Relaxed point defects in ZrCaCu2O4 (Pbcm)

Each is one defect in a periodic cell, named by the atoms that it adds and removes. Nearby atoms may have rearranged, and its site needn't be the most stable one. Unless it was free, the lattice is the bulk crystal's, which may come from another functional.

One O vacancy (Ca16Cu32O63Zr16, charge +2), relaxed in r2SCAN:
127
Lattice="-6.8973 0 11.449 -6.8973 0 -11.449 -6.8973 -11.6773 0" pbc="T T T"
Ca -9.499 -4.397 -11.435
Zr -7.817 -1.541 -11.39
Cu -14.458 -11.348 -8.602
Cu -11.456 -5.251 -8.599
Cu -9.24 -2.327 -8.581
Cu -13.73 -9.097 -8.354
O -14.511 -11.288 -6.773
O -11.406 -11.034 -6.781
O -13.054 -8.362 -6.764
O -9.259 -8.186 -6.791
O -7.601 -5.433 -6.754
O -11.39 -5.22 -6.799
O -6.173 -2.514 -6.75
O -9.284 -2.309 -6.781
Ca -11.182 -7.298 -5.8
Ca -9.481 -10.208 -5.692
Zr -12.902 -4.367 -5.717
Ca -9.494 -4.376 -5.743
Ca -11.185 -1.453 -5.735
Zr -7.774 -1.468 -5.696
Zr -12.901 -10.206 -5.64
O -14.531 -9.155 -4.681
O -9.304 -6.438 -4.713
O -13.05 -6.249 -4.702
O -11.382 -3.508 -4.662
O -7.629 -3.329 -4.676
O -9.291 -0.585 -4.656
O -6.162 -0.41 -4.687
O -11.374 -9.323 -4.645
Cu -9.294 -6.404 -2.927
Cu -13.082 -6.255 -2.87
Cu -6.224 -6.31 -2.856
Cu -11.454 -3.484 -2.857
Cu -4.558 -3.5 -2.854
Cu -2.337 -0.576 -2.854
Cu -6.26 -0.407 -2.868
Cu -11.452 -9.318 -2.839
Cu -14.473 -9.165 -2.85
Cu -7.432 -9.066 -2.792
Cu -7.596 -3.32 -2.849
Cu -9.244 -0.573 -2.85
O -16.122 -6.403 -1.102
O -9.469 -6.323 -1.127
O -13.017 -0.584 -1.088
O -18.299 -9.317 -1.032
O -11.363 -9.325 -1.028
O -14.529 -9.161 -1.016
O -13.048 -6.26 -1.037
O -6.167 -6.265 -1.018
O -11.388 -3.469 -1.045
O -4.523 -3.549 -1.043
O -14.548 -3.329 -1.033
O -7.631 -3.341 -1.016
O -9.349 -0.569 -1.034
O -2.349 -0.569 -1.041
O -6.166 -0.391 -1.046
O -7.473 -9.078 -0.913
Zr -19.804 -10.455 -0.271
Zr -7.926 -7.126 -0.251
Zr -12.917 -4.391 -0.057
Zr -7.776 -1.433 -0.062
Ca -4.302 -1.444 -0.052
Zr -12.913 -10.216 -0.008
Ca -9.477 -10.203 0.042
Zr -14.655 -7.29 0.03
Ca -16.39 -10.201 0.069
Ca -11.246 -7.289 0.084
Ca -9.536 -4.308 0.062
Zr -6.017 -4.339 0.078
Ca -11.171 -1.498 0.136
O -14.506 -11.276 1.035
O -7.555 -11.285 1.007
O -11.377 -11.079 1.048
O -13.081 -8.363 1.046
O -16.238 -8.106 1.043
O -9.203 -8.088 1.016
O -7.661 -5.477 1.009
O -14.506 -5.427 1.038
O -4.503 -5.312 1.044
O -6.161 -2.489 1.031
O -18.398 -11.016 1.055
O -11.417 -5.212 1.07
O -13.091 -2.539 1.051
O -9.245 -2.29 1.077
O -2.459 -2.347 1.064
Cu -9.125 -8.175 2.812
Cu -7.581 -5.385 2.848
Cu -14.424 -11.266 2.867
Cu -11.454 -11.1 2.855
Cu -18.47 -10.941 2.866
Cu -13.168 -8.357 2.87
Cu -16.104 -8.136 2.854
Cu -14.424 -5.436 2.868
Cu -11.462 -5.234 2.874
Cu -13.169 -2.522 2.875
Cu -6.209 -2.508 2.862
Cu -9.186 -2.338 2.874
O -9.262 -8.166 4.61
O -14.515 -11.256 4.697
O -11.386 -11.066 4.66
O -13.062 -8.361 4.694
O -7.608 -5.427 4.676
O -11.392 -5.237 4.677
O -6.163 -2.511 4.688
O -9.293 -2.322 4.67
Zr -12.905 -10.217 5.727
Ca -9.49 -10.216 5.722
Zr -14.653 -7.296 5.713
Ca -11.181 -7.303 5.701
Zr -7.745 -7.284 5.716
Zr -12.906 -4.374 5.745
Ca -9.491 -4.374 5.727
Zr -7.773 -1.456 5.717
Ca -11.186 -1.45 5.705
O -9.291 -6.448 6.746
O -6.156 -0.409 6.736
O -11.378 -9.35 6.794
O -14.485 -9.139 6.823
O -13.05 -6.25 6.772
O -11.386 -3.499 6.792
O -7.614 -3.318 6.759
O -9.291 -0.595 6.791
Cu -9.181 -6.416 8.542
Cu -6.196 -0.533 8.539
Cu -11.461 -9.324 8.594
Cu -7.557 -3.329 8.584
Ca -11.095 -7.229 11.258

One O vacancy (Ca16Cu32O63Zr16, charge +1, atomic moments summing to 0.5 μB), loosely relaxed in r2SCAN:
127
Lattice="-6.8973 0 11.449 -6.8973 0 -11.449 -6.8973 -11.6773 0" pbc="T T T"
Cu -13.3 -8.757 -8.72
Cu -14.424 -11.129 -8.591
Cu -11.451 -5.229 -8.579
Cu -9.255 -2.363 -8.586
O -14.524 -11.253 -6.762
O -11.377 -11.047 -6.782
O -13.072 -8.367 -6.836
O -9.272 -8.181 -6.782
O -7.605 -5.436 -6.757
O -11.388 -5.22 -6.778
O -6.163 -2.515 -6.763
O -9.282 -2.311 -6.786
Ca -11.193 -7.301 -5.788
Zr -12.913 -10.186 -5.734
Ca -9.48 -10.206 -5.682
Zr -7.765 -7.296 -5.724
Zr -12.906 -4.371 -5.704
Ca -9.486 -4.372 -5.731
Ca -11.187 -1.45 -5.741
Zr -7.762 -1.449 -5.722
O -11.394 -9.33 -4.672
O -14.508 -9.142 -4.691
O -9.307 -6.437 -4.683
O -13.051 -6.252 -4.702
O -11.377 -3.502 -4.668
O -7.616 -3.316 -4.69
O -9.291 -0.589 -4.674
O -6.162 -0.389 -4.701
Cu -11.453 -9.33 -2.866
Cu -14.44 -9.152 -2.862
Cu -9.26 -6.422 -2.886
Cu -13.108 -6.271 -2.87
Cu -6.223 -6.328 -2.855
Cu -11.45 -3.496 -2.864
Cu -4.559 -3.5 -2.859
Cu -7.576 -3.299 -2.863
Cu -9.241 -0.582 -2.87
Cu -2.337 -0.587 -2.866
Cu -6.233 -0.408 -2.873
Cu -7.464 -9.073 -2.789
O -11.384 -9.348 -1.055
O -16.192 -6.44 -1.071
O -9.391 -6.379 -1.082
O -11.398 -3.509 -1.057
O -4.525 -3.535 -1.053
O -9.325 -0.587 -1.06
O -2.386 -0.596 -1.057
O -18.344 -9.305 -0.97
O -14.526 -9.17 -1.032
O -13.069 -6.259 -1.037
O -6.168 -6.281 -1.011
O -14.543 -3.335 -1.033
O -7.632 -3.336 -1.033
O -13.051 -0.474 -1.03
O -6.172 -0.404 -1.043
O -7.518 -9.106 -0.925
Zr -19.819 -10.372 -0.057
Zr -7.882 -7.199 -0.119
Ca -16.396 -10.217 0.023
Zr -12.915 -10.224 -0.007
Ca -9.496 -10.218 0.012
Ca -18.047 -7.255 -0.036
Zr -14.673 -7.305 0.002
Ca -11.24 -7.308 0.045
Zr -12.926 -4.393 -0.025
Zr -6.026 -4.363 0.035
Ca -2.614 -4.396 -0.014
Ca -9.524 -4.338 0.034
Ca -11.177 -1.498 0.048
Ca -4.306 -1.459 -0.024
Zr -0.922 -1.513 0.039
Zr -7.781 -1.449 -0.035
O -14.517 -11.278 1.031
O -7.637 -11.308 1.03
O -11.388 -11.085 1.05
O -13.087 -8.363 1.037
O -9.283 -8.131 1.024
O -14.526 -5.44 1.029
O -7.659 -5.448 1.026
O -13.084 -2.536 1.034
O -6.175 -2.509 1.031
O -18.303 -11.105 1.063
O -16.212 -8.15 1.054
O -4.503 -5.256 1.065
O -11.411 -5.236 1.055
O -2.443 -2.358 1.058
O -9.278 -2.311 1.063
Cu -9.089 -8.224 2.822
Cu -14.436 -11.249 2.862
Cu -11.454 -11.089 2.859
Cu -18.441 -10.945 2.865
Cu -13.167 -8.359 2.866
Cu -16.135 -8.181 2.862
Cu -14.448 -5.432 2.861
Cu -7.569 -5.414 2.857
Cu -11.461 -5.239 2.862
Cu -13.122 -2.569 2.861
Cu -6.228 -2.521 2.861
Cu -9.223 -2.343 2.865
O -9.271 -8.18 4.625
O -14.508 -11.254 4.696
O -11.39 -11.052 4.67
O -13.066 -8.36 4.697
O -7.607 -5.421 4.683
O -11.387 -5.246 4.667
O -6.164 -2.511 4.688
O -9.295 -2.322 4.666
Ca -11.173 -7.307 5.711
Zr -7.745 -7.302 5.678
Zr -12.903 -4.374 5.734
Ca -9.491 -4.379 5.732
Zr -7.768 -1.454 5.709
Ca -11.189 -1.45 5.713
Zr -12.905 -10.212 5.755
Ca -9.496 -10.201 5.756
O -11.396 -9.343 6.845
O -14.496 -9.137 6.823
O -9.274 -6.453 6.763
O -13.055 -6.245 6.767
O -11.384 -3.503 6.786
O -7.617 -3.316 6.76
O -9.287 -0.598 6.78
O -6.161 -0.408 6.768
Cu -9.22 -6.437 8.57
Cu -7.561 -3.33 8.586
Cu -6.218 -0.465 8.588
Cu -11.512 -9.289 8.657

One Ca vacancy (Ca15Cu32O64Zr16, charge -2), loosely relaxed in r2SCAN:
127
Lattice="-6.8973 0 11.449 -6.8973 0 -11.449 -6.8973 -11.6773 0" pbc="T T T"
Ca -9.488 -4.409 -11.427
Cu -14.464 -11.286 -8.597
Cu -13.147 -8.335 -8.585
Cu -11.448 -5.28 -8.593
Cu -9.235 -2.341 -8.584
O -14.505 -11.28 -6.767
O -13.058 -8.343 -6.757
O -7.622 -5.435 -6.758
O -11.394 -5.247 -6.781
O -6.162 -2.513 -6.76
O -9.291 -2.339 -6.78
O -11.363 -11.088 -6.727
O -9.312 -8.186 -6.723
Zr -12.914 -10.218 -5.732
Ca -9.495 -10.219 -5.674
Ca -11.195 -7.293 -5.705
Zr -7.772 -7.299 -5.723
Zr -12.915 -4.378 -5.725
Ca -9.499 -4.38 -5.727
Zr -7.771 -1.458 -5.727
O -11.41 -9.343 -4.668
O -14.544 -9.174 -4.738
O -9.291 -6.418 -4.669
O -13.073 -6.238 -4.69
O -11.394 -3.511 -4.669
O -7.624 -3.324 -4.696
O -9.314 -0.57 -4.731
O -6.171 -0.408 -4.696
Cu -11.467 -9.339 -2.862
Cu -14.411 -9.119 -2.919
Cu -7.566 -9.146 -2.855
Cu -9.235 -6.415 -2.864
Cu -6.211 -6.28 -2.862
Cu -13.133 -6.233 -2.858
Cu -11.446 -3.475 -2.857
Cu -4.549 -3.505 -2.862
Cu -7.564 -3.324 -2.86
Cu -9.227 -0.686 -2.933
Cu -2.346 -0.601 -2.863
Cu -6.223 -0.419 -2.868
O -18.499 -9.298 -1.152
O -9.246 -0.806 -1.162
O -11.39 -9.361 -1.06
O -14.369 -9.078 -1.114
O -16.2 -6.44 -1.07
O -9.308 -6.415 -1.063
O -11.388 -3.468 -1.053
O -4.472 -3.527 -1.059
O -2.417 -0.612 -1.064
O -6.159 -0.406 -1.051
O -7.702 -9.153 -1.033
O -6.165 -6.269 -1.037
O -13.048 -6.203 -1.037
O -14.522 -3.322 -1.034
O -7.585 -3.349 -1.034
O -13.101 -0.413 -1.046
Zr -19.804 -10.217 -0.001
Zr -12.986 -10.216 -0.003
Ca -9.529 -10.217 -0.002
Ca -18.037 -7.413 0.02
Zr -14.688 -7.348 -0.016
Ca -11.208 -7.301 -0.015
Zr -7.779 -7.308 -0.018
Zr -12.904 -4.358 0.004
Zr -6.007 -4.398 -0.008
Ca -9.486 -4.347 -0.023
Ca -4.308 -1.455 0.012
Zr -7.791 -1.412 0.01
Zr -0.882 -1.448 0.014
Ca -11.137 -1.342 -0.023
O -7.702 -11.282 1.03
O -13.057 -8.35 1.047
O -6.205 -8.343 1.044
O -14.482 -5.41 1.028
O -7.624 -5.435 1.033
O -6.15 -2.553 1.035
O -13.061 -2.487 1.033
O -14.368 -11.358 1.105
O -11.392 -11.072 1.055
O -9.315 -8.143 1.061
O -4.493 -5.288 1.052
O -11.37 -5.23 1.057
O -9.303 -2.317 1.067
O -2.41 -2.341 1.063
O -18.498 -11.136 1.151
O -16.144 -7.949 1.157
Cu -14.413 -11.32 2.91
Cu -18.435 -11.147 2.928
Cu -11.468 -11.096 2.857
Cu -13.126 -8.331 2.864
Cu -9.245 -8.154 2.86
Cu -16.12 -8.068 2.928
Cu -14.457 -5.438 2.855
Cu -7.56 -5.424 2.857
Cu -11.447 -5.254 2.86
Cu -13.107 -2.476 2.858
Cu -6.236 -2.524 2.856
Cu -9.238 -2.34 2.86
O -14.543 -11.263 4.73
O -11.412 -11.092 4.663
O -13.069 -8.347 4.693
O -9.297 -8.144 4.662
O -7.621 -5.429 4.688
O -11.394 -5.238 4.668
O -6.176 -2.519 4.688
O -9.3 -2.33 4.669
Zr -12.914 -10.217 5.728
Ca -9.497 -10.216 5.667
Ca -11.19 -7.291 5.713
Zr -7.776 -7.295 5.723
Zr -12.919 -4.378 5.722
Ca -9.496 -4.379 5.722
Ca -11.191 -1.467 5.733
Zr -7.777 -1.463 5.723
Ca -4.299 -1.464 5.701
O -11.364 -9.347 6.726
O -14.506 -9.156 6.764
O -9.298 -6.427 6.778
O -13.059 -6.242 6.756
O -11.394 -3.52 6.779
O -7.623 -3.329 6.76
O -9.298 -0.612 6.784
O -6.163 -0.413 6.755
Cu -11.539 -9.285 8.521
Cu -9.236 -6.419 8.586
Cu -7.561 -3.331 8.59
Cu -6.248 -0.424 8.583

One Ca vacancy (Ca15Cu32O64Zr16, charge -1, atomic moments summing to 1 μB), loosely relaxed in r2SCAN:
127
Lattice="-6.8973 0 11.449 -6.8973 0 -11.449 -6.8973 -11.6773 0" pbc="T T T"
Ca -9.487 -4.408 -11.425
Cu -14.454 -11.291 -8.594
Cu -13.151 -8.334 -8.586
Cu -11.448 -5.286 -8.593
Cu -9.235 -2.343 -8.583
O -14.502 -11.28 -6.767
O -13.058 -8.345 -6.759
O -7.621 -5.438 -6.759
O -11.394 -5.248 -6.781
O -6.159 -2.514 -6.76
O -9.293 -2.337 -6.78
O -11.367 -11.084 -6.73
O -9.308 -8.182 -6.726
Zr -12.917 -10.214 -5.724
Ca -9.495 -10.217 -5.674
Ca -11.197 -7.293 -5.702
Zr -7.769 -7.294 -5.717
Zr -12.914 -4.377 -5.725
Ca -9.498 -4.38 -5.727
Zr -7.767 -1.463 -5.734
O -11.41 -9.345 -4.659
O -14.545 -9.172 -4.733
O -9.292 -6.419 -4.669
O -13.076 -6.237 -4.69
O -11.393 -3.51 -4.669
O -7.623 -3.321 -4.694
O -9.307 -0.574 -4.727
O -6.175 -0.407 -4.693
Cu -11.486 -9.34 -2.855
Cu -14.407 -9.109 -2.916
Cu -7.557 -9.141 -2.858
Cu -9.234 -6.414 -2.866
Cu -6.214 -6.284 -2.863
Cu -13.135 -6.236 -2.859
Cu -11.445 -3.47 -2.857
Cu -4.554 -3.502 -2.862
Cu -7.562 -3.32 -2.86
Cu -9.202 -0.694 -2.931
Cu -2.343 -0.594 -2.864
Cu -6.228 -0.417 -2.867
O -18.497 -9.305 -1.156
O -9.243 -0.82 -1.165
O -11.394 -9.363 -1.057
O -14.369 -9.075 -1.114
O -16.201 -6.442 -1.071
O -9.309 -6.418 -1.065
O -11.387 -3.468 -1.054
O -4.472 -3.529 -1.06
O -2.417 -0.611 -1.066
O -6.163 -0.405 -1.052
O -7.699 -9.151 -1.038
O -6.166 -6.27 -1.039
O -13.048 -6.202 -1.039
O -14.522 -3.323 -1.035
O -7.583 -3.349 -1.035
O -13.103 -0.411 -1.048
Zr -19.813 -10.217 -0.002
Zr -12.991 -10.215 -0.003
Ca -9.527 -10.217 -0.003
Ca -18.039 -7.416 0.021
Zr -14.682 -7.342 -0.018
Ca -11.209 -7.301 -0.012
Zr -7.78 -7.304 -0.013
Zr -12.902 -4.356 0.005
Zr -6.006 -4.401 -0.009
Ca -9.486 -4.349 -0.025
Ca -4.309 -1.456 0.007
Zr -0.883 -1.452 0.009
Zr -7.785 -1.418 0.014
Ca -11.141 -1.339 -0.025
O -7.699 -11.283 1.035
O -13.061 -8.352 1.049
O -6.206 -8.345 1.045
O -14.48 -5.41 1.03
O -7.624 -5.435 1.034
O -6.15 -2.555 1.036
O -13.063 -2.486 1.034
O -14.367 -11.361 1.107
O -11.395 -11.07 1.051
O -9.315 -8.145 1.063
O -4.492 -5.289 1.053
O -11.37 -5.229 1.059
O -9.304 -2.315 1.069
O -2.411 -2.339 1.065
O -18.497 -11.13 1.153
O -16.141 -7.937 1.16
Cu -11.486 -11.096 2.848
Cu -14.406 -11.329 2.909
Cu -18.451 -11.144 2.926
Cu -13.126 -8.335 2.865
Cu -9.241 -8.162 2.861
Cu -16.101 -8.063 2.927
Cu -14.457 -5.439 2.856
Cu -7.558 -5.427 2.858
Cu -11.451 -5.257 2.862
Cu -13.111 -2.473 2.859
Cu -6.237 -2.521 2.857
Cu -9.235 -2.336 2.861
O -14.543 -11.265 4.726
O -11.411 -11.091 4.653
O -13.072 -8.348 4.691
O -9.297 -8.147 4.662
O -7.621 -5.429 4.687
O -11.394 -5.237 4.668
O -6.178 -2.519 4.688
O -9.299 -2.327 4.668
Zr -12.916 -10.221 5.719
Ca -9.497 -10.217 5.667
Ca -11.19 -7.293 5.708
Zr -7.775 -7.293 5.717
Zr -12.919 -4.378 5.722
Ca -9.495 -4.379 5.723
Ca -11.191 -1.465 5.739
Zr -7.775 -1.464 5.73
Ca -4.301 -1.462 5.7
O -11.368 -9.351 6.728
O -14.501 -9.156 6.763
O -9.298 -6.43 6.779
O -13.058 -6.241 6.756
O -11.395 -3.521 6.78
O -7.622 -3.329 6.761
O -9.298 -0.609 6.784
O -6.161 -0.41 6.756
Cu -11.552 -9.288 8.521
Cu -9.234 -6.422 8.586
Cu -7.56 -3.328 8.59
Cu -6.252 -0.425 8.583

One Cu vacancy (Ca16Cu31O64Zr16, charge -1), loosely relaxed in r2SCAN:
127
Lattice="-6.8973 0 11.449 -6.8973 0 -11.449 -6.8973 -11.6773 0" pbc="T T T"
Zr -12.923 -10.156 -11.393
Ca -11.209 -7.307 -11.426
Cu -14.501 -11.374 -8.585
Cu -11.407 -5.185 -8.586
Cu -9.235 -2.336 -8.588
O -14.527 -11.285 -6.762
O -11.391 -11.096 -6.786
O -9.285 -8.161 -6.784
O -7.623 -5.436 -6.758
O -11.379 -5.231 -6.781
O -6.167 -2.512 -6.758
O -9.291 -2.324 -6.779
O -13.07 -8.347 -6.696
Zr -12.921 -10.156 -5.779
Zr -14.63 -7.333 -5.783
Ca -9.505 -10.22 -5.734
Ca -11.209 -7.309 -5.745
Zr -7.774 -7.299 -5.713
Zr -12.913 -4.385 -5.726
Ca -9.494 -4.375 -5.714
Ca -11.193 -1.464 -5.727
Zr -7.766 -1.45 -5.705
Ca -4.303 -1.45 -5.706
O -11.379 -9.371 -4.669
O -14.569 -9.189 -4.689
O -9.299 -6.435 -4.667
O -13.069 -6.224 -4.691
O -11.393 -3.51 -4.665
O -7.617 -3.331 -4.687
O -9.309 -0.598 -4.668
O -6.183 -0.403 -4.69
Cu -11.448 -9.362 -2.868
Cu -14.515 -9.186 -2.868
Cu -7.62 -9.186 -2.857
Cu -9.236 -6.419 -2.858
Cu -13.137 -6.219 -2.866
Cu -6.24 -6.22 -2.858
Cu -11.453 -3.5 -2.86
Cu -4.556 -3.5 -2.86
Cu -7.545 -3.33 -2.86
Cu -9.238 -0.579 -2.862
Cu -2.341 -0.579 -2.863
Cu -6.242 -0.41 -2.866
O -18.277 -9.371 -1.053
O -11.401 -9.362 -1.061
O -16.197 -6.436 -1.058
O -9.272 -6.445 -1.056
O -11.394 -3.519 -1.054
O -4.496 -3.508 -1.055
O -9.292 -0.593 -1.056
O -2.412 -0.598 -1.058
O -14.526 -9.165 -1.037
O -7.673 -9.189 -1.036
O -13.068 -6.237 -1.038
O -6.172 -6.225 -1.032
O -14.515 -3.33 -1.037
O -7.619 -3.318 -1.033
O -13.08 -0.402 -1.034
O -6.173 -0.405 -1.036
Ca -16.401 -10.219 0.01
Zr -12.921 -10.217 -0.005
Ca -9.506 -10.223 0.007
Zr -14.673 -7.297 -0.011
Ca -11.178 -7.296 -0.032
Zr -12.915 -4.377 0.007
Ca -9.49 -4.393 -0.017
Zr -6.018 -4.386 0.002
Ca -2.596 -4.377 -0.01
Zr -7.775 -1.461 0.001
Ca -4.296 -1.461 0.004
Ca -11.2 -1.448 -0.018
Zr -0.869 -1.448 -0.02
Zr -7.734 -7.333 0.06
O -14.523 -11.274 1.037
O -7.63 -11.284 1.04
O -13.059 -8.35 1.03
O -6.172 -8.346 0.973
O -14.521 -5.435 1.036
O -7.623 -5.417 1.042
O -13.065 -2.512 1.033
O -6.171 -2.511 1.035
O -18.289 -11.095 1.062
O -11.405 -11.087 1.059
O -16.183 -8.161 1.059
O -9.315 -8.166 1.062
O -11.391 -5.249 1.055
O -4.483 -5.229 1.059
O -9.299 -2.328 1.054
O -2.394 -2.324 1.054
Cu -14.466 -11.268 2.863
Cu -18.307 -11.168 2.862
Cu -11.454 -11.098 2.863
Cu -13.096 -8.34 2.862
Cu -16.076 -8.168 2.862
Cu -9.347 -8.181 2.862
Cu -14.465 -5.436 2.863
Cu -11.452 -5.265 2.862
Cu -7.583 -5.325 2.864
Cu -13.129 -2.477 2.862
Cu -6.236 -2.538 2.863
Cu -9.236 -2.341 2.862
O -14.522 -11.274 4.689
O -11.404 -11.088 4.667
O -13.058 -8.35 4.694
O -9.313 -8.165 4.662
O -7.622 -5.417 4.686
O -11.391 -5.25 4.669
O -6.171 -2.511 4.69
O -9.299 -2.328 4.67
Zr -12.92 -10.217 5.731
Ca -9.506 -10.222 5.719
Zr -12.913 -4.376 5.718
Ca -9.491 -4.392 5.742
Zr -7.776 -1.462 5.724
Ca -11.178 -7.297 5.757
O -11.401 -9.362 6.787
O -14.527 -9.166 6.761
O -9.272 -6.444 6.78
O -13.068 -6.237 6.763
O -11.395 -3.519 6.783
O -7.618 -3.319 6.758
O -9.292 -0.594 6.78
O -6.173 -0.405 6.761
Cu -11.448 -9.361 8.593
Cu -9.235 -6.419 8.582
Cu -7.545 -3.33 8.585
Cu -6.242 -0.411 8.591

One Zr vacancy (Ca16Cu32O64Zr15, charge -4), loosely relaxed in r2SCAN:
127
Lattice="-6.8973 0 11.449 -6.8973 0 -11.449 -6.8973 -11.6773 0" pbc="T T T"
Cu -11.504 -5.313 -8.581
Cu -9.234 -2.351 -8.599
Cu -14.623 -11.409 -8.512
Cu -13.127 -8.07 -8.507
O -9.315 -8.147 -6.75
O -11.408 -5.249 -6.767
O -6.17 -2.518 -6.751
O -9.316 -2.35 -6.784
O -14.513 -11.239 -6.699
O -11.435 -11.068 -6.698
O -13.06 -8.362 -6.7
O -7.631 -5.436 -6.747
Zr -7.786 -1.454 -5.775
Ca -9.513 -10.216 -5.74
Ca -11.204 -7.294 -5.706
Zr -7.789 -7.303 -5.687
Ca -9.506 -4.378 -5.726
Zr -6.033 -4.377 -5.722
Zr -12.915 -10.217 -5.641
O -14.559 -9.147 -4.682
O -9.316 -6.408 -4.669
O -13.086 -6.233 -4.693
O -11.407 -3.507 -4.681
O -7.633 -3.318 -4.703
O -9.315 -0.61 -4.717
O -6.183 -0.442 -4.676
O -11.365 -9.32 -4.644
Cu -14.523 -9.149 -2.855
Cu -7.735 -9.027 -2.939
Cu -9.239 -6.403 -2.854
Cu -13.161 -6.245 -2.863
Cu -6.268 -6.235 -2.873
Cu -4.561 -3.491 -2.864
Cu -11.505 -3.447 -2.866
Cu -7.545 -3.303 -2.868
Cu -9.221 -0.587 -2.915
Cu -2.389 -0.639 -2.871
Cu -6.21 -0.456 -2.852
Cu -11.38 -9.329 -2.845
O -17.79 -9.107 -1.266
O -7.872 -8.942 -1.171
O -13.149 -0.836 -1.179
O -11.345 -9.358 -1.051
O -16.186 -6.431 -1.061
O -9.348 -6.326 -1.057
O -6.193 -6.187 -1.062
O -11.404 -3.51 -1.067
O -4.515 -3.517 -1.066
O -9.244 -0.623 -1.12
O -2.447 -0.619 -1.08
O -14.444 -9.162 -1.035
O -13.061 -6.259 -1.045
O -14.565 -3.45 -1.034
O -7.606 -3.287 -1.049
O -6.137 -0.401 -1.035
Ca -16.419 -10.217 -0.011
Zr -12.866 -10.219 0.002
Ca -9.356 -10.218 -0.001
Ca -18.159 -7.412 0.017
Zr -14.69 -7.307 -0.026
Ca -11.166 -7.278 -0.024
Zr -7.754 -7.345 -0.012
Zr -12.939 -4.359 -0.031
Zr -6.042 -4.4 0.031
Ca -2.621 -4.414 0.003
Ca -9.519 -4.344 -0.006
Ca -4.268 -1.476 0.02
Zr -7.792 -1.445 0.02
Zr -0.856 -1.41 0.007
Ca -11.261 -1.34 -0.023
O -14.448 -11.273 1.033
O -13.037 -8.353 1.028
O -14.505 -5.47 1.048
O -7.669 -5.306 1.033
O -6.165 -2.497 1.038
O -11.343 -11.077 1.053
O -16.145 -8.137 1.102
O -9.345 -8.136 1.078
O -11.412 -5.24 1.067
O -4.505 -5.245 1.068
O -13.09 -2.569 1.059
O -2.451 -2.431 1.053
O -9.287 -2.326 1.051
O -7.869 -11.491 1.168
O -6.254 -7.917 1.175
O -17.767 -11.331 1.265
Cu -11.377 -11.106 2.847
Cu -13.116 -8.29 2.845
Cu -14.552 -11.304 2.852
Cu -16.125 -8.176 2.894
Cu -9.286 -8.113 2.87
Cu -14.44 -5.454 2.868
Cu -7.544 -5.419 2.852
Cu -11.457 -5.267 2.866
Cu -13.166 -2.517 2.87
Cu -6.264 -2.512 2.856
Cu -9.28 -2.257 2.857
Cu -18.018 -11.239 2.979
O -11.369 -11.111 4.645
O -14.563 -11.29 4.68
O -13.08 -8.312 4.669
O -9.324 -8.161 4.679
O -7.637 -5.424 4.691
O -11.399 -5.242 4.679
O -6.189 -2.523 4.686
O -9.302 -2.326 4.674
Zr -12.92 -10.214 5.64
Ca -9.513 -10.215 5.736
Ca -11.208 -7.298 5.741
Zr -7.783 -7.299 5.694
Ca -9.502 -4.376 5.723
Zr -6.038 -4.376 5.726
Ca -11.204 -1.46 5.708
Zr -7.785 -1.461 5.748
Ca -4.309 -1.464 5.699
O -11.437 -9.367 6.694
O -14.519 -9.191 6.696
O -13.073 -6.237 6.748
O -6.165 -0.392 6.694
O -9.3 -6.43 6.766
O -11.398 -3.514 6.772
O -7.638 -3.333 6.758
O -9.321 -0.594 6.768
Cu -11.142 -9.198 8.469
Cu -6.228 -0.679 8.503
Cu -9.281 -6.496 8.583
Cu -7.545 -3.343 8.596
